Relaxed structures from a DFT study of these cases:
- the reaction O-H* + MoO2Cl2 → O-MoO2Cl* + HCl at a full inhibitor layer of aniline (bound by aniline + OH* → C6H6N* + H2O; 3.4 per nm²), less one molecule per cell, on amorphous SiO2 with 4.1 OH per nm²
- MoO2Cl2 adsorbed on a full inhibitor layer of aniline (bound by aniline + OH* → C6H6N* + H2O; 3.4 per nm²), less one molecule per cell, on amorphous SiO2 with 4.1 OH per nm²
- the reaction [C6H5N]H* + MoO2Cl2 → [C6H5N]MoO2Cl* + HCl at a full inhibitor layer of aniline (bound by aniline + OH* → C6H6N* + H2O; 3.4 per nm²) on amorphous SiO2 with 4.1 OH per nm²
- the reaction [C6H6N]* + MoO2Cl2 → Cl* + [C6H6N]MoO2Cl at a full inhibitor layer of aniline (bound by aniline + OH* → C6H6N* + H2O; 3.4 per nm²), less one molecule per cell, on amorphous SiO2 with 4.1 OH per nm²
- the reaction O-H* + MoO2Cl2 → O-MoO2Cl* + HCl at a full inhibitor layer of aniline (bound by aniline + OH* → C6H6N* + H2O; 3.4 per nm²) on amorphous SiO2 with 4.1 OH per nm²
- MoO2Cl2 adsorbed on a full inhibitor layer of aniline (bound by aniline + OH* → C6H6N* + H2O; 3.4 per nm²) on amorphous SiO2 with 4.1 OH per nm²

They can include metastable forms and reference structures, such as a clean host or a free molecule. Learned potentials proposed many of the starting structures, and made any amorphous part.

A slab (C24Cl2H32MoN4O58Si29), relaxed in r2SCAN+rVV10 with the first 34 atoms held:
150
Lattice="12.0481 0 0 -0.1842 12.0409 0 0 0 30" pbc="T T F"
H 6.495 8.504 6
H 1.397 2.37 6.221
H 5.891 4.253 6.189
H 11.44 11.547 6.235
O 0.269 11.591 6.618
O 0.771 2.226 6.933
O 8.161 3.645 7.092
H 10.633 4.226 7.212
Si 6.606 3.958 7.436
Si 6.571 8.685 7.449
Si 0.771 0.764 7.654
O 7.192 10.182 7.744
H 2.94 4.14 7.884
Si 9.444 3.98 8.027
O 5.941 2.668 8.148
O 7.549 7.546 8.092
O 5.076 8.57 8.086
O 2.237 0.405 8.21
O 6.488 5.182 8.481
O 9.145 0.083 8.704
O 11.695 0.874 8.784
O 9.067 5.368 8.81
O 3.884 10.753 8.875
O 9.703 2.679 8.951
Si 7.654 6.183 8.968
Si 7.948 10.878 9.001
Si 3.326 0.06 9.346
Si 10.2 1.178 9.301
Si 4.285 9.267 9.312
O 8.806 9.659 9.647
O 2.968 8.441 9.835
O 6.863 11.426 10.101
O 5.329 9.28 10.562
O 2.308 11.819 10.685
Si 3.005 4.3 9.33
O 3.007 5.895 9.463
O 4.472 1.163 9.661
Si 5.358 2.517 9.663
O 4.373 3.744 9.99
O 1.789 3.605 10.153
O 7.308 6.457 10.518
Si 2.853 7.023 10.578
O 6.533 2.63 10.789
O 10.334 1.099 10.908
Si 9.217 9.473 11.208
O 1.412 6.787 11.291
O 10.695 10.023 11.479
O 11.73 3.258 11.579
O 4.141 7.027 11.577
Si 1.299 3.318 11.673
O 9.017 7.963 11.725
Si 7.109 11.473 11.708
O 9.03 3.163 11.816
Si 10.447 2.35 11.945
Si 4.969 8.399 11.921
Si 7.587 2.432 12.003
Si 7.665 7.087 11.955
Si 2.026 0.296 12.139
O 7.926 0.858 12.062
O 8.199 10.361 12.095
O 1.987 1.935 12.214
O 0.338 11.833 12.36
O 6.414 7.981 12.509
O 1.697 4.578 12.649
O 5.891 11.246 12.747
Si 1.186 6.13 12.764
Si 11.428 10.623 12.792
O 3.97 9.246 12.861
O 7.965 5.949 13.049
O 2.793 11.619 13.236
O 0.237 9.365 13.335
O 10.722 1.82 13.439
O 11.723 6.125 13.374
O 7.02 2.759 13.492
O 1.939 7.212 13.723
O 10.366 11.269 13.853
H 5.878 4.904 14.039
Si 3.366 10.278 13.958
H 7.988 10.093 14.227
H 3.592 4.107 14.398
Si 1.154 8.502 14.36
Si 5.954 11.238 14.396
Si 10.251 0.71 14.518
Si 8.44 6.013 14.605
H 1.012 1.862 14.688
O 9.696 7.041 14.749
O 8.69 1.025 14.825
Si 7.296 1.846 14.83
O 6.147 0.724 14.934
C 5.308 5.285 14.879
Si 11.243 6.612 14.868
O 2.267 9.53 14.888
N 7.268 10.289 14.91
O 9.051 4.555 14.998
O 4.559 10.668 14.953
C 4.007 4.84 15.081
H 3.399 1.633 15.3
O 0.095 7.851 15.405
H 8.442 3.951 15.5
C 1.3 1.294 15.566
N 7.212 6.618 15.618
H 10.812 4.664 15.73
H 9.709 9.652 15.711
C 5.88 6.222 15.752
C 2.636 1.185 15.927
O 11.456 5.373 15.938
N 11.001 0.866 16.029
N 7.223 2.944 16.143
H 6.498 3.656 16.056
C 3.238 5.332 16.128
C 7.661 10.057 16.231
H 2.225 4.978 16.285
H 7.521 7.277 16.323
C 0.307 0.72 16.364
C 8.992 9.726 16.519
H 10.377 0.76 16.821
C 5.094 6.732 16.793
C 3.788 6.295 16.97
C 3.003 0.519 17.09
H 5.704 10.367 17.087
H 8.055 0.631 17.303
C 6.744 10.136 17.288
H 4.048 0.444 17.366
C 0.678 0.046 17.53
C 7.621 2.739 17.49
H 5.522 7.468 17.466
O 9.745 6.384 17.791
H 3.193 6.703 17.779
C 9.392 9.479 17.825
C 8.073 1.502 17.949
C 1.831 11.995 17.889
H 7.23 4.787 18.007
H 10.424 9.208 18.014
Cl 11.514 3.432 18.131
O 0.419 6.724 18.096
H 11.771 11.642 18.152
C 7.585 3.826 18.365
Mo 11.174 5.68 18.357
C 7.159 9.894 18.592
H 2.1 11.472 18.8
C 8.481 9.563 18.873
C 8.516 1.37 19.261
H 6.434 9.961 19.395
H 8.863 0.401 19.6
C 8.012 3.678 19.677
H 8.793 9.36 19.89
C 8.493 2.454 20.128
H 7.981 4.531 20.343
Cl 10.935 5.735 20.609
H 8.844 2.348 21.148

A slab (C24H32N4O56Si29), relaxed in r2SCAN+rVV10 with the first 34 atoms held:
145
Lattice="12.0481 0 0 -0.1842 12.0409 0 0 0 30" pbc="T T F"
H 6.495 8.504 6
H 1.397 2.37 6.221
H 5.891 4.253 6.189
H 11.44 11.547 6.235
O 0.269 11.591 6.618
O 0.771 2.226 6.933
O 8.161 3.645 7.092
H 10.633 4.226 7.212
Si 6.606 3.958 7.436
Si 6.571 8.685 7.449
Si 0.771 0.764 7.654
O 7.192 10.182 7.744
H 2.94 4.14 7.884
Si 9.444 3.98 8.027
O 5.941 2.668 8.148
O 7.549 7.546 8.092
O 5.076 8.57 8.086
O 2.237 0.405 8.21
O 6.488 5.182 8.481
O 9.145 0.083 8.704
O 11.695 0.874 8.784
O 9.067 5.368 8.81
O 3.884 10.753 8.875
O 9.703 2.679 8.951
Si 7.654 6.183 8.968
Si 7.948 10.878 9.001
Si 3.326 0.06 9.346
Si 10.2 1.178 9.301
Si 4.285 9.267 9.312
O 8.806 9.659 9.647
O 2.968 8.441 9.835
O 6.863 11.426 10.101
O 5.329 9.28 10.562
O 2.308 11.819 10.685
Si 3.008 4.3 9.328
O 3.024 5.895 9.449
O 4.473 1.161 9.66
Si 5.356 2.516 9.661
O 4.372 3.741 9.992
O 1.79 3.607 10.149
O 7.314 6.455 10.519
Si 2.856 7.018 10.569
O 6.531 2.626 10.785
O 10.328 1.101 10.908
Si 9.213 9.48 11.211
O 1.41 6.772 11.262
O 10.682 10.043 11.504
O 11.728 3.258 11.569
O 4.143 7.023 11.57
Si 1.297 3.319 11.668
O 9.018 7.971 11.724
Si 7.103 11.476 11.706
O 9.023 3.167 11.81
Si 10.442 2.357 11.939
Si 4.972 8.392 11.918
Si 7.583 2.434 12
Si 7.675 7.085 11.955
Si 2.02 0.292 12.139
O 7.92 0.859 12.072
O 8.188 10.361 12.098
O 1.982 1.932 12.21
O 0.332 11.831 12.373
O 6.418 7.971 12.507
O 1.694 4.579 12.642
Si 1.174 6.133 12.742
O 5.877 11.248 12.737
Si 11.411 10.635 12.823
O 3.976 9.238 12.863
O 7.997 5.952 13.046
O 2.785 11.608 13.235
O 11.716 6.145 13.346
O 10.707 1.838 13.437
O 0.193 9.37 13.385
O 7.008 2.769 13.486
O 1.938 7.224 13.685
O 10.358 11.299 13.886
H 5.91 4.912 14.019
Si 3.356 10.264 13.955
H 7.966 10.092 14.211
H 3.625 4.106 14.356
Si 1.139 8.483 14.365
Si 5.934 11.242 14.383
Si 10.237 0.746 14.532
H 0.98 1.884 14.626
Si 8.45 6.01 14.611
O 8.675 1.056 14.845
Si 7.269 1.858 14.824
C 5.325 5.306 14.842
O 9.727 6.997 14.8
O 6.129 0.726 14.917
Si 11.277 6.533 14.893
O 2.259 9.516 14.884
N 7.255 10.302 14.899
O 8.989 4.54 15.032
C 4.024 4.853 15.032
O 4.546 10.666 14.952
H 3.374 1.686 15.208
O 0.128 7.792 15.427
C 1.28 1.367 15.53
H 8.367 3.966 15.543
N 7.207 6.66 15.586
C 5.876 6.264 15.704
H 9.655 9.515 15.673
C 2.623 1.275 15.873
H 10.869 4.617 15.851
O 11.543 5.309 15.909
N 10.989 0.945 16.042
H 6.407 3.648 16.03
N 7.132 2.94 16.147
C 3.233 5.36 16.056
H 2.22 5.004 16.2
H 7.482 7.392 16.23
C 7.639 10.039 16.213
C 0.301 0.837 16.373
C 8.948 9.62 16.488
C 5.066 6.794 16.717
H 10.372 0.847 16.838
C 3.763 6.347 16.882
C 3.011 0.673 17.063
H 5.715 10.474 17.092
H 4.061 0.611 17.324
H 8.041 0.645 17.263
C 6.737 10.167 17.28
H 5.476 7.551 17.378
C 7.444 2.704 17.507
C 0.693 0.229 17.57
H 3.156 6.769 17.674
C 9.339 9.326 17.787
C 2.036 0.158 17.91
C 7.95 1.48 17.947
H 10.354 8.991 17.965
H 6.861 4.689 18.084
H 11.799 11.857 18.227
C 7.268 3.742 18.424
C 7.145 9.881 18.576
C 8.442 9.456 18.843
H 2.138 11.729 18.844
C 8.304 1.314 19.28
H 6.433 9.992 19.386
H 8.689 0.353 19.604
C 7.616 3.561 19.755
H 8.748 9.228 19.856
C 8.145 2.351 20.19
H 7.475 4.377 20.454
H 8.425 2.216 21.227

A slab (C24H32N4O56Si29), relaxed in r2SCAN+rVV10 with the first 34 atoms held:
145
Lattice="12.0481 0 0 -0.1842 12.0409 0 0 0 30" pbc="T T F"
H 6.495 8.504 6
H 1.397 2.37 6.221
H 5.891 4.253 6.189
H 11.44 11.547 6.235
O 0.269 11.591 6.618
O 0.771 2.226 6.933
O 8.161 3.645 7.092
H 10.633 4.226 7.212
Si 6.606 3.958 7.436
Si 6.571 8.685 7.449
Si 0.771 0.764 7.654
O 7.192 10.182 7.744
H 2.94 4.14 7.884
Si 9.444 3.98 8.027
O 5.941 2.668 8.148
O 7.549 7.546 8.092
O 5.076 8.57 8.086
O 2.237 0.405 8.21
O 6.488 5.182 8.481
O 9.145 0.083 8.704
O 11.695 0.874 8.784
O 9.067 5.368 8.81
O 3.884 10.753 8.875
O 9.703 2.679 8.951
Si 7.654 6.183 8.968
Si 7.948 10.878 9.001
Si 3.326 0.06 9.346
Si 10.2 1.178 9.301
Si 4.285 9.267 9.312
O 8.806 9.659 9.647
O 2.968 8.441 9.835
O 6.863 11.426 10.101
O 5.329 9.28 10.562
O 2.308 11.819 10.685
Si 3.011 4.301 9.327
O 3.033 5.896 9.445
O 4.473 1.16 9.659
Si 5.355 2.514 9.659
O 4.372 3.739 9.994
O 1.791 3.613 10.147
O 7.318 6.45 10.522
Si 2.856 7.017 10.566
O 6.533 2.621 10.779
O 10.329 1.101 10.909
O 1.405 6.768 11.248
Si 9.213 9.482 11.212
O 10.678 10.051 11.509
O 11.731 3.258 11.567
O 4.14 7.022 11.571
Si 1.3 3.323 11.666
O 9.021 7.971 11.725
Si 7.103 11.479 11.707
O 9.023 3.174 11.79
Si 10.44 2.364 11.933
Si 4.972 8.39 11.918
Si 7.587 2.438 11.991
Si 7.678 7.083 11.958
Si 2.02 0.294 12.14
O 7.921 0.861 12.079
O 8.184 10.36 12.097
O 1.986 1.935 12.205
O 0.33 11.841 12.381
O 6.418 7.967 12.505
O 1.692 4.585 12.64
Si 1.166 6.138 12.732
O 5.875 11.249 12.732
Si 11.397 10.654 12.831
O 3.979 9.237 12.864
O 8 5.955 13.057
O 2.785 11.607 13.233
O 11.71 6.148 13.339
O 10.687 1.863 13.44
O 0.168 9.391 13.413
O 7.017 2.79 13.472
O 1.926 7.241 13.664
O 10.332 11.327 13.877
H 5.869 5.011 14.003
Si 3.359 10.265 13.955
H 7.972 10.107 14.204
H 3.587 4.207 14.369
Si 1.131 8.492 14.365
Si 5.936 11.25 14.379
Si 10.222 0.771 14.537
H 0.941 1.971 14.58
Si 8.431 6.039 14.629
Si 7.249 1.884 14.819
C 5.294 5.405 14.834
O 9.728 7.002 14.803
O 6.124 0.738 14.899
O 8.668 1.101 14.887
Si 11.274 6.531 14.889
O 2.258 9.518 14.882
N 7.27 10.332 14.896
O 4.551 10.666 14.95
C 3.995 4.954 15.04
H 3.351 1.839 15.102
O 8.925 4.569 15.103
O 0.134 7.781 15.428
C 1.277 1.455 15.471
H 8.299 4.022 15.64
N 7.191 6.746 15.566
C 5.859 6.362 15.691
H 9.672 9.536 15.66
C 2.63 1.401 15.783
H 6.309 3.699 15.856
H 10.843 4.619 15.851
O 11.532 5.297 15.895
N 11.01 0.956 16.033
N 6.999 2.989 16.112
C 3.215 5.464 16.07
H 2.204 5.109 16.227
H 7.476 7.473 16.211
C 7.665 10.084 16.21
C 0.334 0.882 16.327
C 8.973 9.656 16.479
C 5.056 6.903 16.704
H 10.427 0.778 16.839
C 3.753 6.459 16.882
C 3.065 0.797 16.956
H 5.751 10.544 17.1
H 4.121 0.768 17.195
C 6.772 10.226 17.281
H 8.166 0.932 17.41
H 5.473 7.662 17.357
C 0.774 0.267 17.503
C 6.883 2.663 17.483
H 3.152 6.891 17.675
C 2.126 0.237 17.815
C 9.368 9.364 17.776
H 5.533 4.293 17.865
H 10.382 9.02 17.95
C 7.568 1.582 18.039
H -0.138 11.857 18.171
C 6.08 3.461 18.301
C 7.183 9.937 18.575
H 2.264 11.804 18.735
C 8.478 9.502 18.837
C 7.458 1.318 19.398
H 6.474 10.051 19.388
C 5.976 3.186 19.655
H 7.993 0.472 19.813
H 8.785 9.267 19.848
C 6.67 2.118 20.215
H 5.346 3.811 20.275
H 6.59 1.907 21.274

A slab (C24Cl2H32MoN4O58Si29), relaxed in r2SCAN+rVV10 with the first 34 atoms held:
150
Lattice="12.0481 0 0 -0.1842 12.0409 0 0 0 30" pbc="T T F"
H 6.495 8.504 6
H 1.397 2.37 6.221
H 5.891 4.253 6.189
H 11.44 11.547 6.235
O 0.269 11.591 6.618
O 0.771 2.226 6.933
O 8.161 3.645 7.092
H 10.633 4.226 7.212
Si 6.606 3.958 7.436
Si 6.571 8.685 7.449
Si 0.771 0.764 7.654
O 7.192 10.182 7.744
H 2.94 4.14 7.884
Si 9.444 3.98 8.027
O 5.941 2.668 8.148
O 7.549 7.546 8.092
O 5.076 8.57 8.086
O 2.237 0.405 8.21
O 6.488 5.182 8.481
O 9.145 0.083 8.704
O 11.695 0.874 8.784
O 9.067 5.368 8.81
O 3.884 10.753 8.875
O 9.703 2.679 8.951
Si 7.654 6.183 8.968
Si 7.948 10.878 9.001
Si 3.326 0.06 9.346
Si 10.2 1.178 9.301
Si 4.285 9.267 9.312
O 8.806 9.659 9.647
O 2.968 8.441 9.835
O 6.863 11.426 10.101
O 5.329 9.28 10.562
O 2.308 11.819 10.685
Si 3.008 4.298 9.33
O 3.012 5.893 9.466
O 4.476 1.162 9.664
Si 5.362 2.517 9.667
O 4.373 3.741 9.993
O 1.788 3.601 10.144
O 7.312 6.47 10.514
Si 2.852 7.023 10.579
O 6.534 2.64 10.803
O 10.327 1.091 10.907
Si 9.219 9.493 11.21
O 1.408 6.784 11.286
O 10.689 10.053 11.491
O 11.736 3.237 11.581
O 4.138 7.032 11.58
Si 1.307 3.311 11.666
O 9.028 7.982 11.724
Si 7.099 11.476 11.708
Si 10.458 2.327 11.949
O 9.042 3.166 11.862
Si 7.674 7.112 11.944
Si 4.969 8.402 11.924
O 7.933 0.857 12.043
Si 7.585 2.424 12.021
Si 2.026 0.293 12.138
O 8.193 10.368 12.098
O 2.002 1.932 12.205
O 0.331 11.847 12.361
O 6.417 7.983 12.509
O 1.699 4.573 12.634
O 5.881 11.262 12.745
Si 1.183 6.121 12.757
Si 11.426 10.638 12.81
O 3.974 9.247 12.87
O 8.007 5.973 13.021
O 2.776 11.61 13.241
O 0.226 9.369 13.341
O 11.721 6.093 13.379
O 10.7 1.824 13.455
O 7.066 2.76 13.52
O 1.926 7.209 13.717
H 9.17 3.933 13.934
H 5.958 4.871 13.883
O 10.383 11.278 13.891
Si 3.357 10.274 13.965
H 3.67 4.05 14.087
H 7.995 10.198 14.24
H 0.915 1.628 14.431
Si 1.139 8.495 14.359
Si 5.934 11.255 14.4
Si 10.235 0.717 14.552
Si 8.463 5.903 14.578
C 5.358 5.185 14.726
O 8.664 0.977 14.81
O 8.996 4.374 14.775
C 4.059 4.718 14.845
O 6.128 0.741 14.912
Si 7.291 1.858 14.886
Si 11.289 6.528 14.902
O 9.721 6.889 14.894
O 2.258 9.518 14.889
N 7.23 10.275 14.898
H 3.299 1.817 15.039
O 4.538 10.685 14.962
C 1.233 1.423 15.445
O 0.087 7.831 15.404
C 5.901 6.014 15.71
N 7.256 6.38 15.671
H 9.643 9.579 15.674
C 2.571 1.552 15.797
C 3.262 5.095 15.918
O 11.632 5.304 15.922
H 2.261 4.694 16.02
N 10.978 0.93 16.06
H 7.33 3.782 16.219
C 7.568 9.825 16.179
N 7.133 2.795 16.286
C 0.281 1.066 16.403
H 7.52 7.08 16.355
C 8.895 9.467 16.45
C 5.086 6.428 16.768
H 10.37 0.834 16.864
C 3.778 5.969 16.866
H 5.578 9.941 17.005
C 2.98 1.355 17.108
C 6.613 9.684 17.194
H 7.02 0.291 17.291
H 4.021 1.469 17.379
C 6.641 2.406 17.531
H 5.499 7.081 17.528
C 0.695 0.87 17.724
H 3.17 6.275 17.711
C 9.252 8.948 17.686
Mo 11.547 4.922 17.755
C 6.622 1.065 17.936
H 10.283 8.667 17.866
C 2.031 1.022 18.067
H 6.161 4.416 18.108
Cl 9.874 3.499 18.248
O 0.977 4.317 18.275
C 6.153 3.376 18.413
C 6.988 9.175 18.433
H 12.009 0.605 18.475
O 11.278 6.356 18.592
C 8.3 8.791 18.687
H 2.334 0.879 19.098
C 6.074 0.71 19.166
H 6.233 9.063 19.204
H 8.358 0.63 19.304
H 5.87 11.703 19.445
C 5.629 3.013 19.643
Cl 9.516 0.176 19.673
H 8.582 8.392 19.653
C 5.574 1.677 20.029
H 5.246 3.784 20.302
H 5.154 1.396 20.986

A slab (C24ClH31MoN4O58Si29), relaxed in r2SCAN+rVV10 with the first 34 atoms held:
148
Lattice="12.0481 0 0 -0.1842 12.0409 0 0 0 30" pbc="T T F"
H 6.495 8.504 6
H 1.397 2.37 6.221
H 5.891 4.253 6.189
H 11.44 11.547 6.235
O 0.269 11.591 6.618
O 0.771 2.226 6.933
O 8.161 3.645 7.092
H 10.633 4.226 7.212
Si 6.606 3.958 7.436
Si 6.571 8.685 7.449
Si 0.771 0.764 7.654
O 7.192 10.182 7.744
H 2.94 4.14 7.884
Si 9.444 3.98 8.027
O 5.941 2.668 8.148
O 7.549 7.546 8.092
O 5.076 8.57 8.086
O 2.237 0.405 8.21
O 6.488 5.182 8.481
O 9.145 0.083 8.704
O 11.695 0.874 8.784
O 9.067 5.368 8.81
O 3.884 10.753 8.875
O 9.703 2.679 8.951
Si 7.654 6.183 8.968
Si 7.948 10.878 9.001
Si 3.326 0.06 9.346
Si 10.2 1.178 9.301
Si 4.285 9.267 9.312
O 8.806 9.659 9.647
O 2.968 8.441 9.835
O 6.863 11.426 10.101
O 5.329 9.28 10.562
O 2.308 11.819 10.685
Si 3.005 4.297 9.331
O 3 5.891 9.47
O 4.476 1.163 9.664
Si 5.363 2.518 9.668
O 4.374 3.743 9.991
O 1.789 3.595 10.15
O 7.312 6.471 10.515
Si 2.852 7.024 10.582
O 6.539 2.644 10.801
O 10.324 1.092 10.907
Si 9.227 9.486 11.205
O 1.414 6.786 11.304
O 10.706 10.034 11.469
O 11.736 3.239 11.588
O 4.144 7.027 11.576
Si 1.308 3.308 11.673
O 9.026 7.978 11.725
Si 7.107 11.469 11.707
O 9.041 3.155 11.894
Si 7.669 7.111 11.947
Si 4.967 8.402 11.922
O 7.924 0.856 12.047
Si 10.463 2.319 11.959
Si 7.575 2.421 12.031
Si 2.033 0.293 12.143
O 8.212 10.371 12.094
O 2 1.931 12.218
O 0.342 11.837 12.36
O 6.416 7.989 12.508
O 1.71 4.569 12.642
O 5.894 11.234 12.746
Si 1.195 6.117 12.774
Si 11.44 10.62 12.789
O 3.962 9.242 12.859
O 7.985 5.972 13.028
O 2.797 11.616 13.24
O 0.253 9.355 13.308
O 11.737 6.081 13.401
O 10.733 1.794 13.451
O 7.024 2.75 13.523
O 1.94 7.199 13.74
H 9.197 3.946 13.874
H 5.909 4.884 13.945
O 10.382 11.248 13.86
Si 3.367 10.274 13.962
H 3.612 4.098 14.243
H 8.012 10.131 14.229
Si 1.152 8.501 14.355
Si 5.96 11.225 14.399
Si 10.242 0.683 14.532
Si 8.492 5.896 14.57
H 0.975 1.9 14.741
O 9.095 4.393 14.723
O 8.678 0.986 14.788
C 5.356 5.183 14.826
O 6.154 0.705 14.926
Si 7.297 1.845 14.88
Si 11.285 6.554 14.906
O 9.722 6.926 14.868
O 2.263 9.529 14.888
N 7.261 10.249 14.897
C 4.052 4.74 14.996
O 4.563 10.651 14.954
H 3.367 1.693 15.35
O 0.08 7.865 15.395
C 1.273 1.3 15.594
N 7.305 6.361 15.692
H 9.679 9.557 15.69
C 5.961 5.987 15.798
N 10.979 0.83 16.045
C 2.612 1.202 15.953
O 11.617 5.379 15.986
C 3.313 5.119 16.109
H 6.88 3.76 16.161
H 2.298 4.761 16.235
C 7.612 9.874 16.197
N 7.193 2.805 16.264
C 0.289 0.68 16.37
H 7.609 7.02 16.4
C 8.938 9.517 16.48
H 10.352 0.789 16.84
C 5.208 6.381 16.91
H 5.636 10.087 17.035
C 2.989 0.496 17.088
C 3.895 5.957 17.056
H 7.923 0.382 17.2
C 6.669 9.826 17.231
H 4.034 0.435 17.366
C 7.665 2.504 17.54
C 0.488 11.998 17.503
H 5.668 7.014 17.661
C 9.301 9.092 17.749
Mo 11.494 5.218 17.85
C 8.034 1.2 17.902
H 3.324 6.27 17.922
H 10.329 8.803 17.937
C 1.827 11.919 17.861
H 11.774 11.514 18.104
H 7.488 4.532 18.229
O 10.031 5.883 18.354
C 7.771 3.519 18.497
C 7.049 9.416 18.503
Cl 11.693 3.101 18.564
O 0.658 6.143 18.56
H 2.107 11.365 18.749
C 8.359 9.033 18.772
C 8.511 0.934 19.179
H 6.305 9.389 19.29
H 8.598 11.956 19.431
C 8.241 3.239 19.771
H 8.643 8.694 19.76
C 8.62 1.948 20.123
H 8.32 4.045 20.492
H 8.993 1.736 21.117

A slab (C24Cl2H32MoN4O58Si29), relaxed in r2SCAN+rVV10 with the first 34 atoms held:
150
Lattice="12.0481 0 0 -0.1842 12.0409 0 0 0 30" pbc="T T F"
H 6.495 8.504 6
H 1.397 2.37 6.221
H 5.891 4.253 6.189
H 11.44 11.547 6.236
O 0.269 11.591 6.618
O 0.771 2.226 6.933
O 8.161 3.645 7.092
H 10.633 4.226 7.212
Si 6.606 3.958 7.436
Si 6.571 8.685 7.449
Si 0.771 0.764 7.654
O 7.192 10.182 7.744
H 2.94 4.14 7.884
Si 9.444 3.98 8.027
O 5.941 2.668 8.148
O 7.549 7.546 8.092
O 5.076 8.57 8.086
O 2.237 0.405 8.21
O 6.488 5.182 8.481
O 9.145 0.083 8.704
O 11.695 0.874 8.784
O 9.067 5.368 8.81
O 3.884 10.753 8.875
O 9.703 2.679 8.951
Si 7.654 6.183 8.968
Si 7.948 10.878 9.001
Si 3.326 0.06 9.346
Si 10.2 1.178 9.301
Si 4.285 9.267 9.312
O 8.806 9.659 9.647
O 2.968 8.441 9.835
O 6.863 11.426 10.101
O 5.329 9.28 10.562
O 2.308 11.819 10.685
Si 3.03 4.302 9.323
O 3.085 5.899 9.426
O 4.472 1.157 9.656
Si 5.363 2.507 9.662
O 4.383 3.733 9.996
O 1.804 3.627 10.143
O 7.308 6.454 10.519
Si 2.876 7.011 10.548
O 6.533 2.601 10.785
O 10.331 1.111 10.909
O 1.411 6.738 11.191
Si 9.198 9.471 11.214
O 11.72 3.299 11.519
O 10.669 10.026 11.521
O 4.137 7.032 11.579
Si 1.292 3.329 11.652
O 9.009 7.961 11.734
Si 7.099 11.482 11.71
O 9.007 3.185 11.767
Si 10.433 2.404 11.893
Si 4.97 8.4 11.925
Si 7.574 2.443 12.015
Si 7.665 7.071 11.96
Si 1.994 0.29 12.134
O 7.918 0.862 12.104
O 8.173 10.352 12.092
O 1.938 1.928 12.197
O 0.308 11.82 12.376
O 6.416 7.968 12.515
O 1.689 4.582 12.636
Si 1.168 6.138 12.679
O 5.858 11.23 12.715
Si 11.363 10.652 12.841
O 3.981 9.252 12.874
O 7.994 5.929 13.042
O 11.698 6.136 13.26
O 2.737 11.615 13.255
O 10.713 1.917 13.405
O 7.022 2.836 13.483
O 0.103 9.405 13.494
O 1.898 7.265 13.602
O 10.269 11.362 13.844
Si 3.351 10.277 13.962
H 7.771 9.857 14.215
H 5.788 4.884 14.333
Si 1.116 8.48 14.371
Si 5.932 11.297 14.363
Si 10.192 0.812 14.452
Si 8.436 5.948 14.605
O 6.168 0.79 14.816
H 3.425 4.415 14.791
Si 11.318 6.445 14.831
O 8.717 1.246 14.902
Si 7.247 1.985 14.878
O 8.875 4.408 14.931
O 9.765 6.867 14.86
O 2.251 9.506 14.877
N 7.26 10.388 14.906
O 4.528 10.747 14.944
C 5.254 5.485 15.061
H 11.516 4.29 15.27
C 3.918 5.22 15.326
O 0.146 7.696 15.418
H 9.526 9.204 15.547
N 7.29 6.71 15.6
O 11.676 5.124 15.723
C 5.92 6.489 15.77
H 9.204 4.354 15.85
Cl 11.418 0.974 16.094
H 4.518 1.507 16.106
H 7.657 7.454 16.18
C 7.853 10.403 16.17
N 6.923 2.827 16.312
C 3.216 5.96 16.27
C 9.069 9.739 16.372
H 2.179 5.734 16.487
H 7.637 3.46 16.638
C 5.203 7.265 16.686
C 3.864 6.998 16.931
C 4.619 2.169 16.953
H 6.324 11.599 17.129
C 5.8 2.892 17.155
H 5.711 8.065 17.217
C 7.273 11.086 17.247
O 9.34 4.452 17.59
C 9.697 9.772 17.609
H 2.656 1.733 17.665
H 3.327 7.599 17.656
H 10.639 9.251 17.733
C 3.559 2.309 17.84
H 11.737 2.664 17.929
C 5.87 3.758 18.254
H 6.774 4.339 18.408
C 7.917 11.123 18.476
H 0.468 0.629 18.619
Cl 11.685 6.558 18.725
C 9.132 10.472 18.669
N 11.655 3.117 18.839
C 3.635 3.163 18.932
Mo 10.477 4.639 18.86
C 4.803 3.892 19.125
H 7.457 11.669 19.291
C 0.607 1.054 19.606
H 2.803 3.261 19.618
H 9.626 10.506 19.632
C 0.178 2.361 19.866
H 4.887 4.578 19.961
O 9.721 4.62 20.361
H 1.345 11.34 20.398
C 1.193 0.306 20.612
C 0.34 2.902 21.146
H 0.025 3.919 21.348
C 1.347 0.84 21.886
C 0.914 2.136 22.147
H 1.809 0.253 22.67
H 1.037 2.561 23.135
